Relaxed surfaces of Mn13Ge2I24 (P-3)

Miller indices refer to the conventional cell with roughly a = 14.8 Å, c = 6.8 Å. A slab's termination, or an adsorbate's site, needn't be the most stable one. Unless it was free, the lattice is the bulk crystal's, which may come from another functional.

A (0001) slab (4 Ge, 48 I and 26 Mn atoms, net moment 118 μB), relaxed in r2SCAN+rVV10+U:
78
Lattice="14.7992 0 0 -7.3996 12.8165 0 0 0 24.5282" pbc="T T F"
I 5.684 2.631 7.114
I 9.679 3.607 7.114
I 6.836 6.579 7.114
I 12.518 0.673 7.153
I 1.723 1.639 7.153
I -1.105 4.672 7.182
I 2.822 5.635 7.184
I -3.931 7.555 7.184
I 3.906 9.524 7.182
I 7.958 10.505 7.153
I -2.801 11.437 7.182
I 1.108 12.443 7.184
Ge 0 8.544 7.576
Mn 0 0 8.825
Mn 4.004 0.959 8.818
Mn 7.94 2.043 8.811
Mn 11.967 2.988 8.818
Mn 1.171 3.956 8.848
Mn 5.199 4.919 8.811
Mn 9.06 5.855 8.811
Mn 6.228 8.87 8.818
Mn -4.559 9.825 8.848
Mn 3.388 11.852 8.848
Mn -1.664 6.958 8.89
Mn 2.206 7.897 8.89
Mn -0.542 10.778 8.89
Ge 7.4 4.272 10.166
I 6.282 0.374 10.499
I 10.207 1.368 10.492
I -0.556 2.31 10.509
I 3.481 3.293 10.492
I 11.334 5.253 10.499
I 4.583 7.189 10.499
I 8.511 8.156 10.492
I 5.677 11.18 10.509
I -5.121 12.143 10.509
I 0.563 6.241 10.58
I -2.276 9.208 10.58
I 1.713 10.184 10.58
I 5.687 2.633 13.949
I 9.676 3.608 13.949
I 6.836 6.575 13.949
I 12.521 0.674 14.019
I 1.723 1.636 14.019
I -1.111 4.661 14.036
I 2.817 5.627 14.029
I -3.935 7.563 14.029
I 3.919 9.524 14.036
I 7.955 10.506 14.019
I -2.808 11.449 14.036
I 1.118 12.443 14.029
Ge 0 8.544 14.362
Mn 7.942 2.038 15.638
Mn 5.194 4.92 15.638
Mn 9.063 5.859 15.638
Mn 0 0 15.703
Mn 4.011 0.964 15.68
Mn 11.959 2.992 15.68
Mn 1.172 3.947 15.711
Mn -1.66 6.962 15.717
Mn 2.2 7.898 15.717
Mn 6.229 8.86 15.68
Mn -4.568 9.828 15.711
Mn -0.54 10.773 15.717
Mn 3.396 11.858 15.711
Ge 7.4 4.272 16.952
I 6.291 0.373 17.344
I 10.201 1.379 17.346
I 3.494 3.293 17.346
I 11.33 5.262 17.344
I 4.577 7.181 17.344
I 8.505 8.145 17.346
I -0.558 2.312 17.376
I 0.564 6.238 17.415
I -2.28 9.209 17.415
I 1.716 10.186 17.415
I 5.677 11.177 17.376
I -5.119 12.144 17.376

A (10-11) slab (4 Ge, 48 I and 26 Mn atoms, net moment 118 μB), relaxed in r2SCAN+rVV10+U:
78
Lattice="14.7992 0 0 -7.3996 14.513 0 0 0 28.1478" pbc="T T F"
I 10.963 4.166 7.153
Ge 7.119 2.858 7.961
I 3.443 2.264 8.073
I -0.525 1.493 8.448
Mn 8.726 4.722 8.494
I 6.761 6.545 8.653
I 10.202 0.543 8.952
Mn 5.134 4.321 9.021
I -1.151 14.041 9.441
Mn 1.145 3.618 9.539
Mn 11.934 2.878 9.578
I 2.826 5.823 9.604
I -5.154 13.182 9.839
Mn 7.912 1.762 10.216
I -1.157 5.002 10.264
I 5.672 12.307 10.262
Mn 3.981 0.855 10.62
I 1.717 11.385 10.747
Mn 14.749 0.045 10.995
I 9.566 4.044 11.023
I -2.297 10.488 11.211
Mn 3.406 13.68 11.447
I 5.673 3.119 11.478
I 8.506 9.578 11.729
I 1.734 2.205 11.888
Mn -0.552 12.647 11.985
I 12.498 1.421 12.146
I 4.569 8.737 12.217
Mn -4.591 11.844 12.394
I 8.506 0.412 12.707
I 0.563 7.907 12.682
Mn 6.225 11.001 12.851
I -2.824 14.048 13.138
I -3.447 7.06 13.189
Mn 2.21 10.153 13.336
I 7.933 13.235 13.55
Mn -1.663 9.333 13.802
Ge 7.395 6.348 13.921
I 3.936 12.37 14.014
I 3.463 5.338 14.134
Ge 0.004 11.359 14.227
Mn 9.062 8.374 14.346
I -0.534 4.473 14.598
Mn 5.19 7.554 14.812
I 10.224 3.66 15.009
I -3.953 10.648 14.959
Mn 1.174 6.706 15.297
I 6.293 2.783 15.44
I 6.837 9.801 15.466
Mn -2.809 5.863 15.754
I 2.83 8.971 15.931
I 2.301 1.773 16.002
Mn 7.952 5.06 16.163
I 13.065 0.99 16.26
I -1.107 8.13 16.419
I 9.126 0.075 16.67
Mn 3.994 4.028 16.701
I 9.696 7.219 16.937
I -2.166 13.664 17.124
Mn 0.05 3.15 17.153
I 5.683 6.322 17.401
Mn 10.818 2.339 17.528
Mn 6.887 1.433 17.932
I 1.727 5.401 17.886
I -6.243 12.706 17.883
I -2.245 4.526 18.309
I 4.574 11.885 18.544
Mn 2.865 0.317 18.57
Mn 6.254 14.09 18.609
I 8.55 3.666 18.707
Mn 2.266 13.386 19.127
I 4.597 2.652 19.195
I 0.639 11.163 19.494
I 0.525 1.702 19.7
Mn -1.326 12.985 19.654
I 11.356 0.93 20.075
Ge 7.68 0.336 20.187
I -3.563 13.541 20.995

A (01-11) slab (4 Ge, 48 I and 26 Mn atoms, net moment 118 μB), relaxed in r2SCAN+rVV10+U with the first 40 atoms held:
78
Lattice="14.7992 0 0 7.3996 14.513 0 0 0 29.4893" pbc="T T F"
Mn 0 0 11.738
I 18.717 10.828 11.82
I 14.242 2.828 12.129
Mn 18.188 13.668 12.204
I 10.206 1.986 12.559
Ge 14.799 10.11 12.556
I 10.857 9.092 12.747
Mn 14.261 12.71 12.714
I 6.284 1.097 13.026
I 6.839 8.184 13.153
Mn 10.24 11.879 13.155
I 2.282 0.189 13.531
Mn 6.229 11.012 13.581
I 17.626 7.387 13.653
I 20.474 13.85 13.984
I 13.688 6.535 14.101
Mn 16.993 10.179 14.059
I 9.665 5.578 14.538
Mn 13.144 9.355 14.497
I 16.503 12.988 14.496
I 5.695 4.72 14.994
Mn 9.054 8.353 14.993
I 12.534 12.13 14.951
Mn 5.206 7.529 15.43
I 8.51 11.173 15.388
I 16.524 3.858 15.506
I 19.372 10.321 15.836
Mn 15.969 6.695 15.909
I 12.517 3.006 15.958
Mn 11.958 5.829 16.334
I 15.36 9.523 16.336
I 8.515 2.098 16.463
I 11.342 8.615 16.742
Mn 7.938 4.998 16.775
I 4.593 1.208 16.931
Ge 7.4 7.598 16.933
Mn 4.011 4.039 17.285
I 0.557 0.367 17.36
I 18.281 6.88 17.669
Mn 14.799 3.195 17.751
I 2.869 4.727 8.068
I 13.717 3.516 8.196
I 6.77 6.088 8.278
I 9.588 2.464 8.511
I 5.678 1.571 8.981
I 1.763 0.594 9.46
Mn 5.167 4.264 9.628
Mn 8.786 4.891 9.585
Mn 15.981 3.335 9.782
I 19.899 14.385 9.959
Mn 11.978 2.801 10.284
I 15.91 13.396 10.437
I 11.118 5.555 10.697
Mn 7.946 1.736 10.801
I 12 12.518 10.91
Mn 4.006 0.829 11.283
I 7.953 11.683 11.34
Ge 7.197 4.196 11.415
I 3.421 3.69 11.762
I 18.778 14.017 17.727
I 14.246 6.024 18.149
Ge 15.002 13.512 18.074
Mn 10.793 2.365 18.206
I 10.199 5.189 18.579
Mn 6.853 1.459 18.689
I 11.08 12.152 18.792
I 6.289 4.312 19.053
Mn 2.821 0.393 19.206
I 2.3 3.322 19.53
Mn 21.017 14.373 19.708
Mn 13.413 12.816 19.904
Mn 17.032 13.444 19.861
I 13.036 2.6 20.029
I 9.121 1.623 20.508
I 5.211 0.731 20.979
I 15.429 11.62 21.211
I 8.482 14.192 21.293
I 19.33 12.981 21.421
